Relaxed crystal structures

Li3V2OF7 (Cm), relaxed in r2SCAN+U:
{"group": "Cm", "cell": {"a": 9.721, "b": 6.084, "c": 5.847, "beta": 124.14}, "sites": [["Li", "2a", 0, 0, 0], ["Li", "2a", 0.2425, 0, 0.7555], ["Li", "2a", 0.6125, 0, 0.8739], ["V", "4b", 0.3665, 0.2394, 0.3892], ["O", "2a", 0.3638, 0, 0.5863], ["F", "2a", 0.3678, 0, 0.1483], ["F", "2a", 0.8671, 0, 0.6092], ["F", "2a", 0.8716, 0, 0.1614], ["F", "4b", 0.104, 0.2473, 0.621], ["F", "4b", 0.131, 0.2561, 0.115]]}

VOF (Pmn21), relaxed in r2SCAN+U:
{"group": "Pmn2_1", "cell": {"a": 3.095, "b": 4.603, "c": 4.624}, "sites": [["V", "2a", 0, 0.2874, 0], ["O", "2a", 0, 0.5487, 0.3059], ["F", "2a", 0, 0.9488, 0.7025]]}

Li5VOF5 (P4/mmm), relaxed in r2SCAN+U:
{"group": "P4/mmm", "cell": {"a": 2.939, "c": 12.022}, "sites": [["V", "1a", 0, 0, 0], ["O", "1c", 0.5, 0.5, 0], ["F", "2g", 0, 0, 0.1784], ["Li", "2h", 0.5, 0.5, 0.1715], ["Li", "2g", 0, 0, 0.339], ["F", "2h", 0.5, 0.5, 0.3377], ["F", "1b", 0, 0, 0.5], ["Li", "1d", 0.5, 0.5, 0.5]]}

Li5VOF5 (P4/mmm), relaxed in HSE06:
{"group": "P4/mmm", "cell": {"a": 2.942, "c": 12.054}, "sites": [["V", "1a", 0, 0, 0], ["O", "1c", 0.5, 0.5, 0], ["F", "2g", 0, 0, 0.1777], ["Li", "2h", 0.5, 0.5, 0.1709], ["Li", "2g", 0, 0, 0.3388], ["F", "2h", 0.5, 0.5, 0.3375], ["F", "1b", 0, 0, 0.5], ["Li", "1d", 0.5, 0.5, 0.5]]}

Li5VOF5 (C2/m), relaxed in r2SCAN+U:
{"group": "C2/m", "cell": {"a": 9.208, "b": 4.114, "c": 5.83, "beta": 108.95}, "sites": [["V", "2a", 0, 0, 0], ["O", "2b", 0, 0.5, 0], ["F", "4i", 0.1663, 0, 0.8227], ["F", "4i", 0.1711, 0, 0.3446], ["Li", "4i", 0.6508, 0, 0.8309], ["Li", "4i", 0.6607, 0, 0.3233], ["Li", "2c", 0, 0, 0.5], ["F", "2d", 0, 0.5, 0.5]]}

Li5MgOF5 (C2/m), no spin, relaxed in r2SCAN+U:
{"group": "C2/m", "cell": {"a": 9.165, "b": 3.993, "c": 5.8, "beta": 108.97}, "sites": [["Mg", "2a", 0, 0, 0], ["O", "2b", 0, 0.5, 0], ["F", "4i", 0.1614, 0, 0.8281], ["F", "4i", 0.1679, 0, 0.3353], ["Li", "4i", 0.6515, 0, 0.8322], ["Li", "4i", 0.6611, 0, 0.3224], ["Li", "2c", 0, 0, 0.5], ["F", "2d", 0, 0.5, 0.5]]}

Li5VO2F4 (P31m), no spin, relaxed in r2SCAN+U:
{"group": "P31m", "cell": {"a": 4.865, "c": 14.19}, "sites": [["V", "3c", 0.2857, 0, 0], ["O", "1a", 0, 0, 0.0972], ["O", "2b", "1/3", "2/3", 0.0747], ["Li", "3c", 0.6606, 0, 0.1744], ["F", "3c", 0.3373, 0, 0.2566], ["Li", "1a", 0, 0, 0.336], ["Li", "2b", "1/3", "2/3", 0.3376], ["F", "3c", 0.6671, 0, 0.4192], ["Li", "3c", 0.3329, 0, 0.4997], ["F", "1a", 0, 0, 0.582], ["F", "2b", "1/3", "2/3", 0.5817], ["Li", "3c", 0.6652, 0, 0.6624], ["F", "3c", 0.3334, 0, 0.7445], ["Li", "1a", 0, 0, 0.82], ["Li", "2b", "1/3", "2/3", 0.8275], ["O", "3c", 0.6658, 0, 0.9171]]}

Li5VO2F4 (C2/m), relaxed in r2SCAN+U:
{"group": "C2/m", "cell": {"a": 4.983, "b": 2.869, "c": 28.054, "beta": 90.28}, "sites": [["Li", "2a", 0, 0, 0], ["Li", "2c", 0, 0, 0.5], ["Li", "4i", 0.0062, 0, 0.2446], ["Li", "4i", 0.3292, 0, 0.8369], ["Li", "4i", 0.3354, 0, 0.0815], ["Li", "4i", 0.3416, 0, 0.326], ["V", "4i", 0.3292, 0, 0.5869], ["O", "4i", 0.0106, 0, 0.3725], ["O", "4i", 0.3311, 0, 0.4537], ["F", "4i", 0.0031, 0, 0.1223], ["F", "4i", 0.326, 0, 0.7147], ["F", "4i", 0.3323, 0, 0.9592], ["F", "4i", 0.3385, 0, 0.2038]]}

Li5VO2F4 (P31m), relaxed in r2SCAN+U:
{"group": "P31m", "cell": {"a": 4.864, "c": 14.189}, "sites": [["V", "3c", 0.2857, 0, 0], ["O", "1a", 0, 0, 0.0972], ["O", "2b", "1/3", "2/3", 0.0747], ["Li", "3c", 0.6606, 0, 0.1745], ["F", "3c", 0.3373, 0, 0.2566], ["Li", "1a", 0, 0, 0.336], ["Li", "2b", "1/3", "2/3", 0.3376], ["F", "3c", 0.6671, 0, 0.4192], ["Li", "3c", 0.3328, 0, 0.4997], ["F", "1a", 0, 0, 0.582], ["F", "2b", "1/3", "2/3", 0.5817], ["Li", "3c", 0.6652, 0, 0.6624], ["F", "3c", 0.3333, 0, 0.7445], ["Li", "1a", 0, 0, 0.8199], ["Li", "2b", "1/3", "2/3", 0.8274], ["O", "3c", 0.6658, 0, 0.9171]]}
